Relaxed structures: P6/mmm YCu5(10-10) on P63/mmc Ta2AlC(0001)

4 cells of YCu5(10-10) on 10 of Ta2AlC(0001), with [0001] along [5-4-10]; the film is strained by +3.8% and −2.0% in the plane and −0.7% along its normal. The learned potential PET-MAD placed the film on the substrate, for up to three pairs of terminations. DFT then relaxed up to 6 Å on each side of the interface, with the rest of the substrate held and the rest of the film rigid, and the same atoms of each slab alone.

The interface (20 Al, 20 C, 60 Cu, 40 Ta and 12 Y atoms), relaxed in r2SCAN+rVV10:
152
Lattice="-1.5339 7.9705 0 -9.2035 -5.3137 0 0 0 38.4" pbc="T T F"
Al -9.203 -3.548 6.859
Al -7.669 -0.891 6.859
Al -4.601 -0.891 6.859
Al -9.203 1.766 6.859
Al -6.135 1.766 6.859
Al -3.067 1.766 6.859
Al -7.669 4.423 6.859
Al -4.601 4.423 6.859
Al -1.534 4.423 6.859
Al -3.067 7.08 6.859
Ta -7.671 -4.427 9.085
Ta -9.205 -1.77 9.085
Ta -6.137 -1.77 9.085
Ta -3.069 -1.77 9.085
Ta -7.671 0.887 9.085
Ta -4.603 0.887 9.085
Ta -1.535 0.887 9.085
Ta -6.137 3.543 9.085
Ta -3.069 3.543 9.085
Ta -1.535 6.2 9.085
C -7.669 -2.657 10.337
C -4.601 -2.657 10.337
C -9.203 0 10.337
C -6.135 0 10.337
C -3.067 0 10.337
C 0.001 0 10.337
C -7.669 2.657 10.337
C -4.601 2.657 10.337
C -1.533 2.657 10.337
C -3.067 5.314 10.337
Ta -9.203 -3.542 11.605
Ta -6.136 -3.542 11.605
Ta -7.67 -0.886 11.605
Ta -4.602 -0.886 11.605
Ta -1.534 -0.886 11.605
Ta -9.203 1.771 11.605
Ta -6.136 1.771 11.605
Ta -3.068 1.771 11.605
Ta -4.602 4.428 11.605
Ta -1.534 4.428 11.605
Al -7.67 -4.428 13.823
Al -9.204 -1.771 13.823
Al -6.136 -1.771 13.823
Al -3.068 -1.771 13.823
Al -7.67 0.886 13.823
Al -4.602 0.886 13.823
Al -1.534 0.886 13.823
Al -6.136 3.542 13.823
Al -3.068 3.542 13.823
Al -1.534 6.199 13.823
Ta -9.212 -3.54 16.046
Ta -6.128 -3.536 16.031
Ta -7.663 -0.886 16.036
Ta -9.199 1.778 16.023
Ta -4.584 -0.872 16.087
Ta -1.548 -0.889 16.072
Ta -6.113 1.77 16.064
Ta -3.081 1.767 16.091
Ta -4.598 4.435 16.07
Ta -1.543 4.417 16.055
C -7.68 -2.68 17.277
C -4.583 -2.62 17.329
C -9.197 -0.022 17.263
C -6.137 0.01 17.333
C -10.723 2.644 17.288
C -7.666 2.666 17.28
C -1.527 2.674 17.318
C -3.057 5.311 17.337
C -3.073 0.011 17.375
C -4.61 2.646 17.357
Ta -6.178 -1.793 18.498
Ta -7.714 0.897 18.51
Ta -1.485 0.903 18.533
Ta -9.189 3.525 18.541
Ta -6.149 3.59 18.514
Ta -1.475 6.185 18.515
Ta -9.151 -1.77 18.567
Ta -3.087 3.542 18.567
Ta -4.535 6.226 18.648
Ta -4.647 0.871 18.674
Cu -4.826 -1.399 20.469
Cu -6.417 2.133 20.472
Cu -1.518 2.811 20.492
Cu -2.477 7.15 20.515
Cu -7.091 -0.227 20.738
Cu -2.768 0.684 20.732
Cu -7.802 4.325 20.724
Cu -9.011 -4.157 20.816
Cu -9.625 -0.254 20.772
Cu -5.313 4.481 20.841
Cu -8.843 2.019 20.917
Cu -2.858 4.865 20.875
Cu -3.907 2.669 21.276
Cu -8.125 -2.138 21.498
Cu -5.024 0.579 21.572
Cu -2.896 -1.397 21.887
Cu -7.576 -4.09 22.959
Cu -8.345 -0.009 22.953
Y -5.521 -1.808 23.14
Y -6.376 2.442 23.138
Y -1.342 2.975 23.134
Cu -4.07 4.512 23.066
Y -1.848 6.924 23.131
Cu -3.303 0.668 23.152
Cu -8.007 -2.051 24.436
Cu -2.917 -1.402 24.469
Cu -3.8 2.6 24.545
Cu -8.697 1.923 24.551
Cu -8.806 -4.212 25.223
Cu -9.573 -0.226 25.223
Cu -7.081 0.107 25.225
Cu -4.587 0.438 25.223
Cu -2.096 0.771 25.225
Cu -7.848 4.092 25.225
Cu -5.354 4.423 25.223
Cu -2.863 4.756 25.225
Cu -5.451 -1.722 25.952
Cu -6.218 2.264 25.952
Cu -1.232 2.928 25.952
Cu -1.999 6.913 25.952
Y -7.944 -2.052 27.341
Y -2.959 -1.387 27.341
Cu -5.834 0.272 27.344
Cu -0.849 0.936 27.344
Y -8.711 1.934 27.341
Y -3.726 2.598 27.341
Cu -6.601 4.257 27.344
Cu -1.616 4.921 27.344
Cu -5.452 -1.722 28.743
Cu -6.219 2.263 28.743
Cu -1.234 2.928 28.743
Cu -2.001 6.913 28.743
Cu -8.819 -4.212 29.488
Cu -9.586 -0.226 29.488
Cu -7.071 0.104 29.486
Cu -4.601 0.438 29.488
Cu -2.086 0.769 29.486
Cu -7.838 4.09 29.486
Cu -5.368 4.423 29.488
Cu -2.853 4.754 29.486
Cu -7.942 -2.055 30.193
Cu -2.957 -1.391 30.193
Cu -8.709 1.93 30.193
Cu -3.723 2.594 30.193
Y -5.45 -1.727 31.529
Y -6.217 2.258 31.529
Y -1.231 2.922 31.529
Y -1.998 6.907 31.529
Cu -7.564 -4.049 31.558
Cu -8.331 -0.064 31.558
Cu -3.346 0.601 31.558
Cu -4.113 4.586 31.558

The strained slab of P6/mmm YCu5(10-10) alone (60 Cu and 12 Y atoms), relaxed in r2SCAN+rVV10:
72
Lattice="-1.5339 7.9705 0 -9.2035 -5.3137 0 0 0 25.6" pbc="T T F"
Cu -5.477 -1.714 7.226
Cu -6.24 2.271 7.226
Cu -1.257 2.936 7.226
Cu -2.025 6.921 7.226
Cu -8.879 -4.207 7.888
Cu -9.646 -0.221 7.888
Cu -7.058 0.116 7.887
Cu -4.661 0.442 7.888
Cu -2.072 0.78 7.887
Cu -7.824 4.1 7.887
Cu -5.428 4.429 7.888
Cu -2.839 4.764 7.888
Cu -7.968 -2.046 8.344
Cu -2.983 -1.381 8.345
Cu -8.736 1.939 8.347
Cu -3.751 2.604 8.343
Cu -7.584 -4.038 9.934
Y -5.476 -1.712 9.91
Cu -8.351 -0.053 9.934
Cu -3.366 0.612 9.934
Y -6.242 2.273 9.911
Y -1.257 2.938 9.91
Cu -4.133 4.596 9.934
Y -2.025 6.923 9.911
Cu -7.968 -2.045 11.35
Cu -2.983 -1.381 11.349
Cu -8.735 1.94 11.349
Cu -3.749 2.604 11.35
Cu -8.83 -4.204 12.055
Cu -9.597 -0.219 12.055
Cu -7.106 0.114 12.057
Cu -4.612 0.445 12.055
Cu -2.12 0.778 12.057
Cu -7.873 4.099 12.057
Cu -5.379 4.43 12.055
Cu -2.887 4.763 12.057
Cu -5.475 -1.714 12.784
Cu -6.242 2.271 12.784
Cu -1.257 2.935 12.784
Cu -2.024 6.92 12.784
Y -7.968 -2.044 14.174
Y -2.983 -1.38 14.174
Cu -5.859 0.279 14.176
Cu -0.873 0.943 14.176
Y -8.736 1.941 14.174
Y -3.75 2.605 14.174
Cu -6.626 4.264 14.176
Cu -1.64 4.929 14.176
Cu -5.477 -1.715 15.576
Cu -6.244 2.271 15.576
Cu -1.259 2.935 15.576
Cu -2.026 6.92 15.576
Cu -8.844 -4.204 16.32
Cu -9.611 -0.219 16.32
Cu -7.096 0.112 16.318
Cu -4.625 0.445 16.32
Cu -2.11 0.776 16.318
Cu -7.862 4.097 16.318
Cu -5.393 4.43 16.32
Cu -2.877 4.761 16.318
Cu -7.966 -2.048 17.025
Cu -2.981 -1.384 17.025
Cu -8.733 1.937 17.025
Cu -3.748 2.602 17.025
Cu -7.589 -4.042 18.39
Y -5.474 -1.72 18.362
Cu -8.356 -0.056 18.39
Cu -3.371 0.608 18.39
Y -6.241 2.265 18.362
Y -1.256 2.929 18.362
Cu -4.138 4.593 18.39
Y -2.023 6.915 18.362

The interface (20 Al, 20 C, 60 Cu, 40 Ta and 12 Y atoms), relaxed in r2SCAN+rVV10:
152
Lattice="-1.5339 7.9705 0 -9.2035 -5.3137 0 0 0 38.4" pbc="T T F"
Al -9.203 -3.548 6.519
Al -7.669 -0.891 6.519
Al -4.601 -0.891 6.519
Al -9.203 1.766 6.519
Al -6.135 1.766 6.519
Al -3.067 1.766 6.519
Al -7.669 4.423 6.519
Al -4.601 4.423 6.519
Al -1.534 4.423 6.519
Al -3.067 7.08 6.519
Ta -7.671 -4.427 8.744
Ta -9.205 -1.77 8.744
Ta -6.137 -1.77 8.744
Ta -3.069 -1.77 8.744
Ta -7.671 0.887 8.744
Ta -4.603 0.887 8.744
Ta -1.535 0.887 8.744
Ta -6.137 3.543 8.744
Ta -3.069 3.543 8.744
Ta -1.535 6.2 8.744
C -7.669 -2.657 9.996
C -4.601 -2.657 9.996
C -9.203 0 9.996
C -6.135 0 9.996
C -3.067 0 9.996
C 0.001 0 9.996
C -7.669 2.657 9.996
C -4.601 2.657 9.996
C -1.533 2.657 9.996
C -3.067 5.314 9.996
Ta -9.203 -3.542 11.264
Ta -6.136 -3.542 11.264
Ta -7.67 -0.886 11.264
Ta -4.602 -0.886 11.264
Ta -1.534 -0.886 11.264
Ta -9.203 1.771 11.264
Ta -6.136 1.771 11.264
Ta -3.068 1.771 11.264
Ta -4.602 4.428 11.264
Ta -1.534 4.428 11.264
Al -7.67 -4.428 13.483
Al -9.204 -1.771 13.483
Al -6.136 -1.771 13.483
Al -3.068 -1.771 13.483
Al -7.67 0.886 13.483
Al -4.602 0.886 13.483
Al -1.534 0.886 13.483
Al -6.136 3.542 13.483
Al -3.068 3.542 13.483
Al -1.534 6.199 13.483
Ta -9.204 -3.544 15.69
Ta -7.64 -0.872 15.711
Ta -4.606 -0.891 15.741
Ta -1.556 -0.883 15.699
Ta -9.173 1.791 15.699
Ta -3.08 1.771 15.724
Ta -7.66 4.431 15.728
Ta -4.611 4.41 15.73
Ta -1.545 4.421 15.681
Ta -6.134 1.767 15.75
C -9.177 0.033 16.927
C -1.535 2.641 16.942
C -1.533 7.96 16.918
C -7.668 -2.663 16.962
C -4.599 -2.637 17.005
C -6.147 0.011 17.027
C -3.055 -0.007 16.987
C -7.673 2.675 17.006
C -4.601 2.651 17.014
C -3.093 5.268 16.953
Ta -9.201 -1.728 18.088
Ta -1.549 6.165 18.072
Ta -7.723 -4.429 18.226
Ta -6.176 -1.775 18.233
Ta -4.575 0.85 18.233
Ta -1.495 0.874 18.221
Ta -6.152 3.572 18.218
Ta -4.551 6.199 18.239
Ta -7.691 0.922 18.294
Ta -3.037 3.498 18.271
Cu -7.44 -0.407 20.505
Cu -2.797 0.616 20.504
Cu -7.997 3.862 20.496
Cu -3.45 4.797 20.508
Y -9.604 -2.558 20.846
Y -10.385 1.584 20.838
Y -4.652 -1.697 20.925
Y -5.435 2.205 20.896
Cu -7.908 1.843 22.096
Cu -2.933 2.606 22.087
Cu -7.103 -2.192 22.199
Cu -3.711 6.627 22.182
Cu -8.764 -0.306 22.748
Cu -7.972 -4.321 22.785
Cu -6.319 0.041 22.83
Cu -3.821 0.436 22.84
Cu -1.326 0.782 22.791
Cu -7.006 4.016 22.832
Cu -4.532 4.41 22.822
Cu -2.08 4.733 22.754
Cu -9.618 -2.418 23.602
Cu -10.426 1.542 23.593
Cu -5.423 2.223 23.64
Cu -4.656 -1.761 23.661
Cu -9.252 -4.424 24.944
Cu -10.024 -0.435 24.948
Y -7.154 -2.117 25.005
Cu -5.05 0.234 24.985
Y -7.931 1.877 24.971
Y -2.915 2.556 24.969
Cu -5.798 4.211 24.987
Y -3.689 6.547 24.997
Cu -9.642 -2.428 26.379
Cu -4.656 -1.763 26.379
Cu -10.409 1.558 26.379
Cu -5.423 2.222 26.379
Cu -8.012 -4.253 27.109
Cu -8.779 -0.267 27.109
Cu -6.286 0.064 27.107
Cu -3.794 0.397 27.109
Cu -1.3 0.728 27.107
Cu -7.053 4.049 27.107
Cu -4.561 4.382 27.109
Cu -2.067 4.713 27.107
Cu -7.151 -2.095 27.811
Cu -7.918 1.89 27.811
Cu -2.932 2.555 27.811
Cu -3.699 6.54 27.811
Y -9.643 -2.426 29.248
Y -4.658 -1.762 29.248
Cu -7.533 -0.102 29.226
Cu -2.548 0.562 29.226
Y -10.41 1.559 29.248
Y -5.425 2.223 29.248
Cu -8.3 3.883 29.226
Cu -3.315 4.547 29.226
Cu -7.151 -2.097 30.775
Cu -7.918 1.889 30.775
Cu -2.933 2.553 30.775
Cu -3.7 6.538 30.775
Cu -8.065 -4.257 31.27
Cu -8.832 -0.272 31.27
Cu -6.235 0.064 31.271
Cu -3.847 0.392 31.27
Cu -1.25 0.728 31.271
Cu -7.002 4.049 31.271
Cu -4.614 4.378 31.27
Cu -2.017 4.713 31.271
Cu -9.644 -2.429 31.953
Cu -4.659 -1.765 31.953
Cu -10.411 1.556 31.953
Cu -5.425 2.221 31.953

The strained slab of P6/mmm YCu5(10-10) alone (60 Cu and 12 Y atoms), relaxed in r2SCAN+rVV10:
72
Lattice="-1.5339 7.9705 0 -9.2035 -5.3137 0 0 0 25.6" pbc="T T F"
Y -9.638 -2.439 7.24
Y -4.656 -1.77 7.24
Cu -7.531 -0.106 7.208
Cu -2.545 0.558 7.207
Y -10.406 1.548 7.241
Y -5.421 2.215 7.241
Cu -8.3 3.879 7.209
Cu -3.314 4.544 7.207
Cu -7.148 -2.098 8.582
Cu -7.914 1.887 8.582
Cu -2.929 2.552 8.579
Cu -3.697 6.537 8.58
Cu -8.037 -4.264 9.263
Cu -8.804 -0.278 9.262
Cu -6.258 0.067 9.263
Cu -3.819 0.386 9.262
Cu -1.274 0.731 9.264
Cu -7.025 4.053 9.263
Cu -4.585 4.371 9.262
Cu -2.041 4.716 9.262
Cu -9.639 -2.43 10.021
Cu -4.654 -1.765 10.021
Cu -10.407 1.555 10.022
Cu -5.422 2.22 10.021
Cu -9.256 -4.423 11.422
Y -7.146 -2.104 11.427
Cu -10.023 -0.438 11.422
Cu -5.038 0.227 11.422
Y -7.913 1.882 11.427
Y -2.928 2.546 11.426
Cu -5.805 4.212 11.422
Y -3.695 6.531 11.426
Cu -9.639 -2.43 12.819
Cu -4.654 -1.766 12.819
Cu -10.406 1.555 12.819
Cu -5.42 2.22 12.819
Cu -8.009 -4.255 13.549
Cu -8.776 -0.27 13.549
Cu -6.283 0.062 13.547
Cu -3.791 0.395 13.549
Cu -1.298 0.726 13.547
Cu -7.05 4.047 13.547
Cu -4.558 4.38 13.549
Cu -2.065 4.711 13.547
Cu -7.148 -2.097 14.251
Cu -7.915 1.888 14.251
Cu -2.929 2.552 14.251
Cu -3.696 6.538 14.251
Y -9.64 -2.428 15.688
Y -4.655 -1.764 15.688
Cu -7.53 -0.104 15.666
Cu -2.545 0.56 15.666
Y -10.407 1.557 15.688
Y -5.422 2.221 15.688
Cu -8.297 3.881 15.666
Cu -3.312 4.545 15.666
Cu -7.148 -2.099 17.215
Cu -7.915 1.886 17.215
Cu -2.93 2.551 17.215
Cu -3.697 6.536 17.215
Cu -8.062 -4.259 17.71
Cu -8.829 -0.274 17.71
Cu -6.232 0.062 17.711
Cu -3.844 0.39 17.71
Cu -1.247 0.726 17.711
Cu -6.999 4.047 17.711
Cu -4.611 4.376 17.71
Cu -2.014 4.711 17.711
Cu -9.641 -2.431 18.393
Cu -4.656 -1.767 18.393
Cu -10.408 1.554 18.393
Cu -5.423 2.218 18.393

The interface (20 Al, 20 C, 60 Cu, 40 Ta and 12 Y atoms), relaxed in r2SCAN+rVV10:
152
Lattice="-1.5339 7.9705 0 -9.2035 -5.3137 0 0 0 38.4" pbc="T T F"
Ta -9.199 -3.541 7.009
Ta -7.665 -0.884 7.009
Ta -4.597 -0.884 7.009
Ta -9.199 1.773 7.009
Ta -6.131 1.773 7.009
Ta -3.063 1.773 7.009
Ta -7.665 4.43 7.009
Ta -4.597 4.43 7.009
Ta -1.529 4.43 7.009
Ta -3.063 7.086 7.009
C -7.664 -2.656 8.291
C -9.198 0 8.291
C -6.13 0 8.291
C -3.062 0 8.291
C -10.732 2.657 8.291
C -7.664 2.657 8.291
C -4.596 2.657 8.291
C -1.528 2.657 8.291
C -6.13 5.314 8.291
C -3.062 5.314 8.291
Ta -9.2 -1.77 9.552
Ta -6.132 -1.77 9.552
Ta -7.666 0.886 9.552
Ta -4.598 0.886 9.552
Ta -1.53 0.886 9.552
Ta -9.2 3.543 9.552
Ta -6.132 3.543 9.552
Ta -3.064 3.543 9.552
Ta -4.598 6.2 9.552
Ta -1.53 6.2 9.552
Al -9.203 -3.542 11.759
Al -6.136 -3.542 11.759
Al -7.67 -0.886 11.759
Al -4.602 -0.886 11.759
Al -1.534 -0.886 11.759
Al -9.203 1.771 11.759
Al -6.136 1.771 11.759
Al -3.068 1.771 11.759
Al -4.602 4.428 11.759
Al -1.534 4.428 11.759
Ta -9.184 -1.755 13.975
Ta -6.129 -1.761 13.999
Ta -7.658 0.878 14.017
Ta -4.612 0.868 13.99
Ta -1.525 0.873 13.96
Ta -9.186 3.537 13.986
Ta -6.14 3.533 13.989
Ta -3.071 3.535 13.951
Ta -4.61 6.194 13.974
Ta -1.518 6.2 13.975
C -7.665 -2.655 15.233
C -3.067 -0.007 15.227
C -4.613 2.628 15.224
C -10.73 2.652 15.235
C -1.538 2.675 15.19
C -3.087 5.302 15.213
C -4.586 -2.646 15.252
C -9.179 0.017 15.28
C -6.134 -0.017 15.303
C -7.675 2.659 15.27
Ta -9.235 -3.527 16.431
Ta -3.054 1.776 16.44
Ta -1.547 4.448 16.441
Ta -6.115 -3.514 16.49
Ta -6.162 1.765 16.529
Ta -4.606 4.372 16.467
Ta -3.066 7.075 16.461
Ta -7.668 -0.931 16.575
Ta -4.564 -0.879 16.55
Ta -9.215 1.803 16.556
Al -7.768 -3.73 18.643
Al -9.549 -1.75 18.664
Al -7.766 0.737 18.739
Al -1.528 0.755 18.703
Al -4.515 1.211 18.692
Al -2.896 3.541 18.654
Al -4.461 5.84 18.655
Al -1.628 6.297 18.734
Al -5.789 -1.701 18.891
Al -6.659 3.334 18.918
Cu -9.103 2.373 20.055
Cu -7.884 -1.308 20.151
Cu -3.704 -0.572 20.163
Cu -4.53 3.335 20.248
Cu -9.248 -3.432 20.643
Cu -2.697 1.539 20.712
Cu -6.72 -3.342 20.827
Cu -3.294 5.391 20.786
Cu -9.896 0.293 20.912
Cu -5.828 5.191 20.868
Cu -0.907 -0.354 21.048
Cu -5.085 1.165 21.085
Cu -7.552 0.816 21.173
Cu -1.733 3.567 21.373
Cu -5.891 -1.06 21.542
Cu -6.656 2.98 21.56
Cu -1.297 1.562 22.87
Y -9.252 2.643 22.929
Cu -2.081 5.626 22.937
Cu -5.524 -3.028 23.012
Y -8.393 -1.456 22.964
Y -3.336 -0.73 22.965
Y -4.155 3.299 23.026
Cu -6.266 0.938 23.105
Cu -5.869 -1.056 24.407
Cu -0.919 -0.383 24.404
Cu -6.708 2.941 24.397
Cu -1.66 3.594 24.366
Cu -9.254 -3.542 25.123
Cu -6.76 -3.211 25.121
Cu -10.021 0.443 25.123
Cu -7.527 0.774 25.121
Cu -5.036 1.107 25.123
Cu -2.542 1.438 25.121
Cu -5.802 5.092 25.123
Cu -3.309 5.424 25.121
Cu -8.39 -1.385 25.85
Cu -3.405 -0.721 25.85
Cu -9.157 2.6 25.85
Cu -4.172 3.264 25.85
Cu -8.007 -3.377 27.242
Y -5.898 -1.051 27.24
Y -0.913 -0.387 27.24
Cu -8.774 0.608 27.242
Cu -3.788 1.272 27.242
Y -6.665 2.934 27.24
Y -1.68 3.598 27.24
Cu -4.555 5.258 27.242
Cu -8.392 -1.386 28.642
Cu -3.407 -0.722 28.642
Cu -9.159 2.6 28.642
Cu -4.174 3.264 28.642
Cu -9.244 -3.545 29.384
Cu -6.774 -3.211 29.386
Cu -10.011 0.441 29.384
Cu -7.541 0.774 29.386
Cu -5.026 1.105 29.384
Cu -2.555 1.438 29.386
Cu -5.793 5.09 29.384
Cu -3.322 5.423 29.386
Cu -5.896 -1.055 30.091
Cu -0.911 -0.391 30.091
Cu -6.663 2.93 30.091
Cu -1.678 3.595 30.091
Y -8.389 -1.391 31.428
Y -3.404 -0.727 31.428
Y -9.156 2.594 31.428
Y -4.171 3.258 31.428
Cu -5.519 -3.049 31.456
Cu -6.286 0.937 31.456
Cu -1.301 1.601 31.456
Cu -2.068 5.586 31.456
